Relaxed point defects in Li3TaSe4 (I-43m)

Each is one defect in a periodic cell, named by the atoms that it adds and removes. Nearby atoms may have rearranged, and its site needn't be the most stable one. Unless it was free, the lattice is the bulk crystal's, which may come from another functional.

Ta in place of one Li atom (Li23Se32Ta9, charge +3, atomic moments summing to 0.7 μB), loosely relaxed in r2SCAN:
64
Lattice="0 0 -10.8427 0 10.8427 0 10.8427 0 0" pbc="T T T"
Se 9.655 1.275 -9.591
Li 9.333 4.076 -9.555
Se 9.552 6.915 -9.56
Li 4.093 9.328 -9.558
Se 6.925 9.548 -9.564
Se 1.273 9.654 -9.591
Se 4.019 1.379 -9.545
Se 1.385 4.02 -9.548
Li 6.902 6.9 -9.504
Li 6.937 1.385 -9.415
Se 6.545 4.069 -9.394
Se 4.073 6.545 -9.394
Li 1.392 6.939 -9.411
Ta 1.45 1.454 -9.251
Ta 9.355 9.344 -9.327
Ta 3.875 3.869 -9.177
Ta 6.968 3.87 -6.891
Li 9.424 6.918 -6.9
Ta 3.883 6.976 -6.892
Li 6.919 9.413 -6.904
Se 9.558 9.554 -6.898
Li 4.026 1.242 -6.782
Se 1.339 1.341 -6.844
Li 9.374 1.382 -6.848
Li 1.236 4.029 -6.782
Se 4.069 4.066 -6.779
Se 9.342 4.114 -6.841
Li 1.383 9.37 -6.85
Se 4.115 9.35 -6.847
Se 6.7 1.458 -6.708
Se 6.571 6.572 -6.707
Se 1.47 6.698 -6.705
Se 6.549 4.164 -4.263
Se 4.168 6.552 -4.263
Se 9.333 6.672 -4.197
Se 6.676 9.341 -4.193
Se 4.148 1.516 -4.071
Se 1.524 4.149 -4.072
Se 9.571 1.331 -3.975
Ta 6.924 6.932 -3.957
Li 9.399 9.395 -4.038
Se 1.329 9.566 -3.976
Li 6.898 1.362 -3.942
Li 1.459 1.459 -3.903
Li 9.484 3.988 -3.92
Li 1.357 6.895 -3.946
Li 3.988 9.477 -3.917
Ta 3.907 3.899 -3.648
Ta 9.39 1.512 -1.558
Ta 1.503 9.379 -1.559
Li 4.097 1.333 -1.458
Li 6.976 3.95 -1.457
Li 1.34 4.083 -1.459
Se 6.688 6.689 -1.541
Li 9.4 6.833 -1.488
Li 3.952 6.975 -1.455
Li 6.828 9.4 -1.485
Se 6.961 1.303 -1.286
Se 9.572 3.969 -1.297
Se 4.132 4.126 -1.274
Se 1.304 6.952 -1.291
Se 3.962 9.571 -1.294
Se 1.268 1.268 -1.212
Se 9.661 9.658 -1.217

One Li vacancy (Li47Se64Ta16, charge -1), relaxed in r2SCAN:
127
Lattice="-10.8427 -10.8427 0 -10.8427 0 -10.8427 0 -10.8427 -10.8427" pbc="T T T"
Ta -20.139 -20.136 -20.19
Li -14.814 -14.812 -20.233
Ta -12.363 -12.363 -20.168
Li -17.722 -20.184 -17.763
Ta -14.766 -17.758 -17.819
Li -20.192 -17.719 -17.759
Ta -17.758 -14.762 -17.82
Se -9.543 -9.542 -17.751
Li -12.257 -14.833 -17.71
Li -14.833 -12.258 -17.711
Li -9.388 -12.264 -17.696
Se -12.141 -12.14 -17.741
Li -12.264 -9.385 -17.696
Se -17.474 -17.471 -17.457
Se -15.028 -15.026 -17.482
Se -15.025 -17.476 -15.019
Se -17.476 -15.024 -15.021
Se -12.317 -14.962 -14.964
Se -14.963 -12.315 -14.964
Se -6.706 -9.359 -14.976
Se -9.359 -6.706 -14.976
Li -9.384 -9.382 -14.875
Li -14.81 -20.242 -14.828
Ta -17.77 -17.771 -14.759
Li -12.26 -17.714 -14.832
Li -20.245 -14.81 -14.829
Li -9.422 -14.817 -14.814
Li -17.716 -12.261 -14.831
Li -12.294 -12.294 -14.839
Li -6.87 -12.259 -14.815
Se -9.549 -12.129 -14.781
Se -12.131 -9.548 -14.781
Li -14.817 -9.419 -14.813
Li -12.257 -6.868 -14.816
Ta -14.751 -14.748 -14.722
Ta -9.32 -12.352 -12.352
Ta -12.352 -9.316 -12.354
Ta -12.366 -20.166 -12.35
Li -14.824 -17.707 -12.284
Li -9.362 -17.695 -12.266
Se -14.956 -14.955 -12.295
Li -17.707 -14.823 -12.284
Li -12.282 -14.839 -12.291
Ta -20.17 -12.366 -12.348
Li -14.842 -12.28 -12.289
Li -3.996 -12.285 -12.289
Li -17.69 -9.362 -12.265
Li -6.838 -9.37 -12.293
Li -9.37 -6.84 -12.295
Se -6.707 -6.705 -12.312
Li -12.287 -3.993 -12.291
Li -6.866 -14.832 -12.233
Li -14.834 -6.866 -12.233
Se -12.137 -17.741 -12.14
Se -9.547 -14.781 -12.132
Se -17.744 -12.136 -12.14
Se -12.067 -12.064 -12.066
Se -6.895 -12.132 -12.128
Se -9.61 -9.607 -12.07
Se -14.782 -9.545 -12.133
Se -3.953 -9.547 -12.143
Se -12.134 -6.892 -12.129
Se -9.549 -3.953 -12.142
Se -9.557 -17.741 -9.558
Se -9.615 -12.06 -9.619
Se -3.952 -12.138 -9.551
Se -17.744 -9.557 -9.559
Se -12.061 -9.615 -9.62
Se -1.23 -9.634 -9.626
Se -6.895 -9.546 -9.551
Se -9.547 -6.892 -9.55
Se -12.139 -3.951 -9.552
Se -9.634 -1.23 -9.625
Se -12.128 -14.779 -9.55
Se -14.78 -12.127 -9.549
Li -12.252 -17.708 -9.389
Se -6.697 -14.965 -9.367
Li -9.369 -14.922 -9.384
Li -14.807 -14.805 -9.414
Li -17.707 -12.251 -9.391
Li -14.933 -9.368 -9.386
Li -3.978 -9.393 -9.401
Li -6.861 -6.861 -9.429
Se -14.967 -6.695 -9.367
Se -4.113 -6.706 -9.368
Se -6.708 -4.112 -9.369
Li -9.393 -3.975 -9.399
Ta -12.353 -12.354 -9.323
Li -6.832 -12.294 -9.343
Ta -9.321 -9.318 -9.323
Li -12.297 -6.834 -9.341
Li -12.241 -14.812 -6.871
Li -14.813 -12.242 -6.872
Se -12.13 -12.128 -6.897
Se -9.548 -9.547 -6.898
Li -6.865 -9.433 -6.865
Li -9.438 -6.862 -6.862
Ta -3.904 -6.933 -6.942
Ta -6.933 -3.901 -6.942
Li -9.371 -12.299 -6.842
Li -12.301 -9.368 -6.843
Se -9.35 -14.974 -6.719
Se -6.712 -12.319 -6.692
Se -4.117 -9.361 -6.716
Se -14.977 -9.349 -6.719
Se -12.321 -6.711 -6.693
Se -1.476 -6.707 -6.709
Se -6.645 -6.643 -6.658
Se -9.361 -4.116 -6.717
Se -6.708 -1.474 -6.709
Se -4.188 -4.187 -6.65
Se -4.195 -6.638 -4.203
Se -6.639 -4.196 -4.204
Se -6.714 -9.364 -4.123
Se -9.364 -6.714 -4.122
Se -1.475 -4.124 -4.129
Se -4.125 -1.473 -4.129
Li -12.287 -12.287 -3.994
Li -9.392 -9.391 -3.994
Se -9.557 -12.132 -3.938
Se -12.133 -9.555 -3.938
Ta -6.935 -6.937 -3.894
Ta -3.903 -3.9 -3.908
Se -6.707 -6.706 -1.49
Se -4.122 -4.121 -1.48
Se -9.62 -9.619 -1.223
Se -1.237 -1.234 -1.231
